Relaxed structures from a DFT study of these cases:
- interstitial Sb in CoSi2 (Fm-3m)
- Sb on Co's site in CoSi2 (Fm-3m)
- Sb on Si's site in CoSi2 (Fm-3m)

They can include metastable forms and reference structures, such as a clean host or a free molecule. Learned potentials proposed many of the starting structures, and made any amorphous part.

A periodic cell (Co64SbSi128), relaxed in r2SCAN:
193
Lattice="0 10.632 10.632 10.632 0 10.632 10.632 10.632 0" pbc="T T T"
Co 7.974 7.974 0.004
Co 2.658 2.658 0.087
Si 1.164 1.164 1.164
Si 4.152 4.152 1.164
Si 6.662 6.662 1.334
Si 9.286 9.286 1.334
Co 2.658 0.087 2.658
Co 0.087 2.658 2.658
Sb 2.658 2.658 2.658
Co 5.229 2.658 2.658
Co 2.658 5.229 2.658
Co 7.967 5.307 2.658
Co 5.307 7.967 2.658
Co 10.641 7.981 2.658
Co 7.981 10.641 2.658
Si 6.665 3.995 3.995
Si 9.306 6.642 3.982
Si 3.995 6.665 3.995
Si 6.662 6.662 3.982
Si 6.642 9.306 3.982
Si 9.286 9.286 3.982
Si 11.953 9.283 3.995
Si 9.283 11.953 3.995
Si 4.152 1.164 4.152
Si 1.164 4.152 4.152
Si 4.152 4.152 4.152
Si 11.796 11.796 4.152
Co 2.658 2.658 5.229
Co 7.967 2.658 5.307
Co 10.632 5.316 5.316
Co 2.658 7.967 5.307
Co 7.974 7.974 5.312
Co 13.29 7.981 5.307
Co 5.316 10.632 5.316
Co 7.981 13.29 5.307
Co 5.387 5.387 5.387
Co 10.561 10.561 5.387
Si 9.306 3.982 6.642
Si 9.308 6.639 6.639
Si 11.966 6.642 6.642
Si 3.982 9.306 6.642
Si 6.639 9.308 6.639
Si 6.642 11.966 6.642
Si 6.662 1.334 6.662
Si 3.995 3.995 6.665
Si 6.662 3.982 6.662
Si 1.334 6.662 6.662
Si 3.982 6.662 6.662
Si 6.683 6.683 6.683
Si 9.265 9.265 6.683
Si 11.966 9.286 6.662
Si 14.614 9.286 6.662
Si 9.286 11.966 6.662
Si 11.953 11.953 6.665
Si 14.627 11.953 6.665
Si 9.286 14.614 6.662
Si 11.953 14.627 6.665
Co 7.974 0.004 7.974
Co 5.307 2.658 7.967
Co 10.641 2.658 7.981
Co 2.658 5.307 7.967
Co 7.974 5.312 7.974
Co 13.29 5.307 7.981
Co 0.004 7.974 7.974
Co 5.312 7.974 7.974
Co 10.636 7.974 7.974
Co 15.944 7.974 7.974
Co 2.658 10.641 7.981
Co 7.974 10.636 7.974
Co 13.29 10.641 7.967
Co 5.307 13.29 7.981
Co 10.641 13.29 7.967
Co 7.974 15.944 7.974
Si 9.286 1.334 9.286
Si 6.642 3.982 9.306
Si 9.286 3.982 9.286
Si 11.953 3.995 9.283
Si 3.982 6.642 9.306
Si 6.639 6.639 9.308
Si 9.265 6.683 9.265
Si 11.966 6.662 9.286
Si 14.614 6.662 9.286
Si 1.334 9.286 9.286
Si 3.982 9.286 9.286
Si 6.683 9.265 9.265
Si 9.308 9.308 9.308
Si 11.966 9.306 9.306
Si 14.614 9.306 9.306
Si 17.271 9.308 9.308
Si 3.995 11.953 9.283
Si 6.662 11.966 9.286
Si 9.306 11.966 9.306
Si 11.962 11.962 9.315
Si 14.618 11.962 9.315
Si 17.274 11.966 9.306
Si 6.662 14.614 9.286
Si 9.306 14.614 9.306
Si 11.962 14.618 9.315
Si 14.618 14.618 9.315
Si 9.308 17.271 9.308
Si 11.966 17.274 9.306
Co 7.981 2.658 10.641
Co 5.316 5.316 10.632
Co 10.561 5.387 10.561
Co 2.658 7.981 10.641
Co 7.974 7.974 10.636
Co 13.29 7.967 10.641
Co 5.387 10.561 10.561
Co 10.632 10.632 10.632
Co 15.948 10.632 10.632
Co 7.967 13.29 10.641
Co 13.29 13.29 10.637
Co 10.632 15.948 10.632
Si 11.796 4.152 11.796
Si 4.152 11.796 11.796
Si 9.283 3.995 11.953
Si 6.642 6.642 11.966
Si 9.286 6.662 11.966
Si 11.953 6.665 11.953
Si 14.627 6.665 11.953
Si 3.995 9.283 11.953
Si 6.662 9.286 11.966
Si 9.306 9.306 11.966
Si 11.962 9.315 11.962
Si 14.618 9.315 11.962
Si 17.274 9.306 11.966
Si 6.665 11.953 11.953
Si 9.315 11.962 11.962
Si 11.96 11.96 11.96
Si 14.62 11.96 11.96
Si 17.265 11.962 11.962
Si 19.915 11.953 11.953
Si 6.665 14.627 11.953
Si 9.315 14.618 11.962
Si 11.96 14.62 11.96
Si 14.62 14.62 11.96
Si 17.265 14.618 11.962
Si 9.306 17.274 11.966
Si 11.962 17.265 11.962
Si 14.618 17.265 11.962
Si 11.953 19.915 11.953
Co 7.981 5.307 13.29
Co 5.307 7.981 13.29
Co 10.641 7.967 13.29
Co 7.967 10.641 13.29
Co 13.29 10.637 13.29
Co 10.637 13.29 13.29
Co 15.943 13.29 13.29
Co 13.29 15.943 13.29
Si 9.286 6.662 14.614
Si 11.953 6.665 14.627
Si 6.662 9.286 14.614
Si 9.306 9.306 14.614
Si 11.962 9.315 14.618
Si 14.618 9.315 14.618
Si 6.665 11.953 14.627
Si 9.315 11.962 14.618
Si 11.96 11.96 14.62
Si 14.62 11.96 14.62
Si 17.265 11.962 14.618
Si 9.315 14.618 14.618
Si 11.96 14.62 14.62
Si 14.62 14.62 14.62
Si 17.265 14.618 14.618
Si 19.915 14.627 14.627
Si 11.962 17.265 14.618
Si 14.618 17.265 14.618
Si 17.274 17.274 14.614
Si 14.627 19.915 14.627
Co 7.974 7.974 15.944
Co 10.632 10.632 15.948
Co 13.29 13.29 15.943
Co 15.948 15.948 15.948
Co 21.193 16.019 16.019
Co 16.019 21.193 16.019
Si 9.308 9.308 17.271
Si 11.966 9.306 17.274
Si 9.306 11.966 17.274
Si 11.962 11.962 17.265
Si 14.618 11.962 17.265
Si 11.962 14.618 17.265
Si 14.618 14.618 17.265
Si 17.274 14.614 17.274
Si 14.614 17.274 17.274
Si 17.271 17.271 17.271
Si 19.897 17.315 17.315
Si 17.315 19.897 17.315
Si 11.953 11.953 19.915
Si 14.627 14.627 19.915
Si 17.315 17.315 19.897
Si 19.897 19.897 19.897
Co 16.019 16.019 21.193
Co 21.193 21.193 21.193

A periodic cell (Co63SbSi128), relaxed in r2SCAN:
192
Lattice="0 10.632 10.632 10.632 0 10.632 10.632 10.632 0" pbc="T T T"
Sb 0 0 0
Co 2.676 2.676 0
Co 5.316 5.316 0
Co 7.956 7.956 0
Si 4.002 4.002 1.338
Si 6.63 6.63 1.338
Si 1.522 1.522 1.522
Si 9.11 9.11 1.522
Co 2.676 0 2.676
Co 0 2.676 2.676
Co 5.323 2.661 2.661
Co 2.661 5.323 2.661
Co 7.971 5.309 2.661
Co 5.309 7.971 2.661
Co 10.632 7.956 2.676
Co 7.956 10.632 2.676
Si 4.002 1.338 4.002
Si 1.338 4.002 4.002
Si 3.988 3.988 3.988
Si 6.643 3.989 3.989
Si 3.989 6.643 3.989
Si 6.644 6.644 3.988
Si 9.294 6.63 4.002
Si 6.63 9.294 4.002
Si 9.303 9.303 4.038
Si 11.961 9.303 4.038
Si 9.303 11.961 4.038
Si 11.961 11.961 4.038
Co 5.316 0 5.316
Co 2.661 2.661 5.323
Co 7.971 2.661 5.309
Co 0 5.316 5.316
Co 5.316 5.316 5.316
Co 10.632 5.316 5.316
Co 2.661 7.971 5.309
Co 7.971 7.971 5.323
Co 13.293 7.971 5.323
Co 5.316 10.632 5.316
Co 10.632 10.632 5.33
Co 7.971 13.293 5.323
Si 6.63 1.338 6.63
Si 3.989 3.989 6.643
Si 6.644 3.988 6.644
Si 9.294 4.002 6.63
Si 1.338 6.63 6.63
Si 3.988 6.644 6.644
Si 6.643 6.643 6.643
Si 9.305 6.648 6.648
Si 11.959 6.648 6.648
Si 4.002 9.294 6.63
Si 6.648 9.305 6.648
Si 14.616 9.305 6.648
Si 6.648 11.959 6.648
Si 14.616 11.959 6.648
Si 9.305 14.616 6.648
Si 11.959 14.616 6.648
Si 9.3 9.3 6.659
Si 11.964 9.3 6.659
Si 9.3 11.964 6.659
Si 11.964 11.964 6.659
Co 7.956 0 7.956
Co 5.309 2.661 7.971
Co 10.632 2.676 7.956
Co 2.661 5.309 7.971
Co 7.971 5.323 7.971
Co 13.293 5.323 7.971
Co 0 7.956 7.956
Co 5.323 7.971 7.971
Co 10.632 7.976 7.976
Co 15.941 7.971 7.971
Co 2.676 10.632 7.956
Co 7.976 10.632 7.976
Co 13.288 10.632 7.976
Co 5.323 13.293 7.971
Co 10.632 13.288 7.976
Co 7.971 15.941 7.971
Si 9.11 1.522 9.11
Si 1.522 9.11 9.11
Si 6.63 4.002 9.294
Si 9.303 4.038 9.303
Si 11.961 4.038 9.303
Si 4.002 6.63 9.294
Si 6.648 6.648 9.305
Si 14.616 6.648 9.305
Si 9.3 6.659 9.3
Si 11.964 6.659 9.3
Si 4.038 9.303 9.303
Si 6.659 9.3 9.3
Si 9.305 9.305 9.305
Si 11.959 9.305 9.305
Si 14.605 9.3 9.3
Si 17.226 9.303 9.303
Si 4.038 11.961 9.303
Si 6.659 11.964 9.3
Si 9.305 11.959 9.305
Si 11.959 11.959 9.305
Si 14.605 11.964 9.3
Si 17.226 11.961 9.303
Si 6.648 14.616 9.305
Si 9.3 14.605 9.3
Si 11.964 14.605 9.3
Si 14.616 14.616 9.305
Si 9.303 17.226 9.303
Si 11.961 17.226 9.303
Co 7.956 2.676 10.632
Co 5.316 5.316 10.632
Co 10.632 5.33 10.632
Co 2.676 7.956 10.632
Co 7.976 7.976 10.632
Co 13.288 7.976 10.632
Co 5.33 10.632 10.632
Co 10.632 10.632 10.632
Co 15.934 10.632 10.632
Co 7.976 13.288 10.632
Co 13.288 13.288 10.632
Co 10.632 15.934 10.632
Si 9.303 4.038 11.961
Si 11.961 4.038 11.961
Si 6.648 6.648 11.959
Si 14.616 6.648 11.959
Si 9.3 6.659 11.964
Si 11.964 6.659 11.964
Si 4.038 9.303 11.961
Si 6.659 9.3 11.964
Si 9.305 9.305 11.959
Si 11.959 9.305 11.959
Si 14.605 9.3 11.964
Si 17.226 9.303 11.961
Si 4.038 11.961 11.961
Si 6.659 11.964 11.964
Si 9.305 11.959 11.959
Si 11.959 11.959 11.959
Si 14.605 11.964 11.964
Si 17.226 11.961 11.961
Si 6.648 14.616 11.959
Si 9.3 14.605 11.964
Si 11.964 14.605 11.964
Si 14.616 14.616 11.959
Si 17.261 14.634 11.97
Si 9.303 17.226 11.961
Si 11.961 17.226 11.961
Si 14.634 17.261 11.97
Si 19.742 12.154 12.154
Si 12.154 19.742 12.154
Co 7.971 5.323 13.293
Co 5.323 7.971 13.293
Co 10.632 7.976 13.288
Co 7.976 10.632 13.288
Co 13.288 10.632 13.288
Co 10.632 13.288 13.288
Co 15.941 13.293 13.293
Co 13.293 15.941 13.293
Si 9.305 6.648 14.616
Si 11.959 6.648 14.616
Si 6.648 9.305 14.616
Si 9.3 9.3 14.605
Si 11.964 9.3 14.605
Si 14.616 9.305 14.616
Si 6.648 11.959 14.616
Si 9.3 11.964 14.605
Si 11.964 11.964 14.605
Si 14.616 11.959 14.616
Si 17.261 11.97 14.634
Si 9.305 14.616 14.616
Si 11.959 14.616 14.616
Si 14.621 14.621 14.621
Si 17.276 14.62 14.62
Si 19.926 14.634 14.634
Si 11.97 17.261 14.634
Si 14.62 17.276 14.62
Si 17.275 17.275 14.621
Si 14.634 19.926 14.634
Co 7.971 7.971 15.941
Co 10.632 10.632 15.934
Co 13.293 13.293 15.941
Co 15.948 15.948 15.948
Si 9.303 9.303 17.226
Si 11.961 9.303 17.226
Si 9.303 11.961 17.226
Si 11.961 11.961 17.226
Si 14.634 11.97 17.261
Si 11.97 14.634 17.261
Si 14.62 14.62 17.276
Si 17.275 14.621 17.275
Si 14.621 17.275 17.275
Si 17.276 17.276 17.276
Si 19.926 17.261 17.261
Si 17.261 19.926 17.261
Si 12.154 12.154 19.742
Si 19.742 19.742 19.742
Si 14.634 14.634 19.926
Si 17.261 17.261 19.926

A periodic cell (Co64SbSi127), relaxed in r2SCAN:
192
Lattice="0 10.632 10.632 10.632 0 10.632 10.632 10.632 0" pbc="T T T"
Co 5.325 5.325 -0.001
Co 7.965 7.965 -0.001
Sb 1.329 1.329 1.329
Si 4.003 4.003 1.332
Si 6.645 6.645 1.335
Si 9.287 9.287 1.332
Co 5.325 2.666 2.666
Co 2.666 5.325 2.666
Co 7.975 5.315 2.659
Co 5.315 7.975 2.659
Co 10.624 7.965 2.666
Co 7.965 10.624 2.666
Si 4.003 1.332 4.003
Si 1.332 4.003 4.003
Si 3.991 3.991 3.991
Si 6.65 3.992 3.992
Si 3.992 6.65 3.992
Si 6.645 6.645 3.987
Si 9.298 6.64 3.992
Si 6.64 9.298 3.992
Si 9.299 9.299 3.991
Si 11.958 9.287 4.003
Si 9.287 11.958 4.003
Si 11.961 11.961 4.083
Co 5.325 -0.001 5.325
Co 2.666 2.666 5.325
Co 7.975 2.659 5.315
Co -0.001 5.325 5.325
Co 5.319 5.319 5.319
Co 10.631 5.315 5.315
Co 2.659 7.975 5.315
Co 7.971 7.971 5.319
Co 13.291 7.965 5.325
Co 5.315 10.631 5.315
Co 10.624 10.624 5.325
Co 7.965 13.291 5.325
Si 6.645 1.335 6.645
Si 3.992 3.992 6.65
Si 6.645 3.987 6.645
Si 9.298 3.992 6.64
Si 1.335 6.645 6.645
Si 3.987 6.645 6.645
Si 6.645 6.645 6.645
Si 9.303 6.645 6.645
Si 11.955 6.645 6.645
Si 3.992 9.298 6.64
Si 6.645 9.303 6.645
Si 9.298 9.298 6.65
Si 11.962 9.299 6.65
Si 14.619 9.303 6.649
Si 6.645 11.955 6.645
Si 9.299 11.962 6.65
Si 14.623 11.96 6.65
Si 9.303 14.619 6.649
Si 11.96 14.623 6.65
Si 11.961 11.961 6.662
Co 7.965 -0.001 7.965
Co 5.315 2.659 7.975
Co 10.624 2.666 7.965
Co 2.659 5.315 7.975
Co 7.971 5.319 7.971
Co 13.291 5.325 7.965
Co -0.001 7.965 7.965
Co 5.319 7.971 7.971
Co 10.631 7.975 7.975
Co 15.948 7.974 7.974
Co 2.666 10.624 7.965
Co 7.975 10.631 7.975
Co 13.29 10.632 7.976
Co 5.325 13.291 7.965
Co 10.632 13.29 7.976
Co 7.974 15.948 7.974
Si 9.287 1.332 9.287
Si 6.64 3.992 9.298
Si 9.299 3.991 9.299
Si 11.958 4.003 9.287
Si 3.992 6.64 9.298
Si 6.645 6.645 9.303
Si 9.298 6.65 9.298
Si 11.962 6.65 9.299
Si 14.619 6.649 9.303
Si 1.332 9.287 9.287
Si 3.991 9.299 9.299
Si 6.65 9.298 9.298
Si 9.304 9.304 9.304
Si 11.961 9.304 9.304
Si 14.619 9.303 9.303
Si 17.273 9.303 9.303
Si 4.003 11.958 9.287
Si 6.65 11.962 9.299
Si 9.304 11.961 9.304
Si 11.961 11.961 9.307
Si 14.618 11.961 9.304
Si 17.272 11.96 9.299
Si 6.649 14.619 9.303
Si 9.303 14.619 9.303
Si 11.961 14.618 9.304
Si 14.618 14.618 9.304
Si 9.303 17.273 9.303
Si 11.96 17.272 9.299
Co 7.965 2.666 10.624
Co 5.315 5.315 10.631
Co 10.624 5.325 10.624
Co 2.666 7.965 10.624
Co 7.975 7.975 10.631
Co 13.29 7.976 10.632
Co 5.325 10.624 10.624
Co 10.632 10.632 10.632
Co 15.946 10.632 10.632
Co 7.976 13.29 10.632
Co 13.29 13.29 10.632
Co 10.632 15.946 10.632
Si 9.287 4.003 11.958
Si 11.961 4.083 11.961
Si 6.645 6.645 11.955
Si 9.299 6.65 11.962
Si 14.623 6.65 11.96
Si 11.961 6.662 11.961
Si 4.003 9.287 11.958
Si 6.65 9.299 11.962
Si 9.304 9.304 11.961
Si 11.961 9.307 11.961
Si 14.618 9.304 11.961
Si 17.272 9.299 11.96
Si 4.083 11.961 11.961
Si 6.662 11.961 11.961
Si 9.307 11.961 11.961
Si 11.961 11.961 11.961
Si 14.615 11.961 11.961
Si 17.26 11.961 11.961
Si 19.839 11.961 11.961
Si 6.65 14.623 11.96
Si 9.304 14.618 11.961
Si 11.961 14.615 11.961
Si 14.618 14.618 11.961
Si 17.272 14.623 11.962
Si 9.299 17.272 11.96
Si 11.961 17.26 11.961
Si 14.623 17.272 11.962
Si 11.961 19.839 11.961
Co 7.965 5.325 13.291
Co 5.325 7.965 13.291
Co 10.632 7.976 13.29
Co 7.976 10.632 13.29
Co 13.29 10.632 13.29
Co 10.632 13.29 13.29
Co 15.946 13.29 13.29
Co 21.208 13.346 13.346
Co 13.29 15.946 13.29
Co 13.346 21.208 13.346
Si 9.303 6.649 14.619
Si 11.96 6.65 14.623
Si 6.649 9.303 14.619
Si 9.303 9.303 14.619
Si 11.961 9.304 14.618
Si 14.618 9.304 14.618
Si 6.65 11.96 14.623
Si 9.304 11.961 14.618
Si 11.961 11.961 14.615
Si 14.618 11.961 14.618
Si 17.272 11.962 14.623
Si 9.304 14.618 14.618
Si 11.961 14.618 14.618
Si 14.619 14.619 14.619
Si 17.273 14.619 14.619
Si 19.908 14.646 14.646
Si 11.962 17.272 14.623
Si 14.619 17.273 14.619
Si 17.277 17.277 14.624
Si 14.646 19.908 14.646
Co 7.974 7.974 15.948
Co 10.632 10.632 15.946
Co 13.29 13.29 15.946
Co 15.948 15.948 15.948
Si 9.303 9.303 17.273
Si 11.96 9.299 17.272
Si 9.299 11.96 17.272
Si 11.961 11.961 17.26
Si 14.623 11.962 17.272
Si 11.962 14.623 17.272
Si 14.619 14.619 17.273
Si 17.277 14.624 17.277
Si 14.624 17.277 17.277
Si 17.277 17.277 17.277
Si 19.93 17.277 17.277
Si 17.277 19.93 17.277
Si 11.961 11.961 19.839
Si 14.646 14.646 19.908
Si 17.277 17.277 19.93
Si 19.908 19.908 19.908
Co 13.346 13.346 21.208
Co 21.208 21.208 21.208
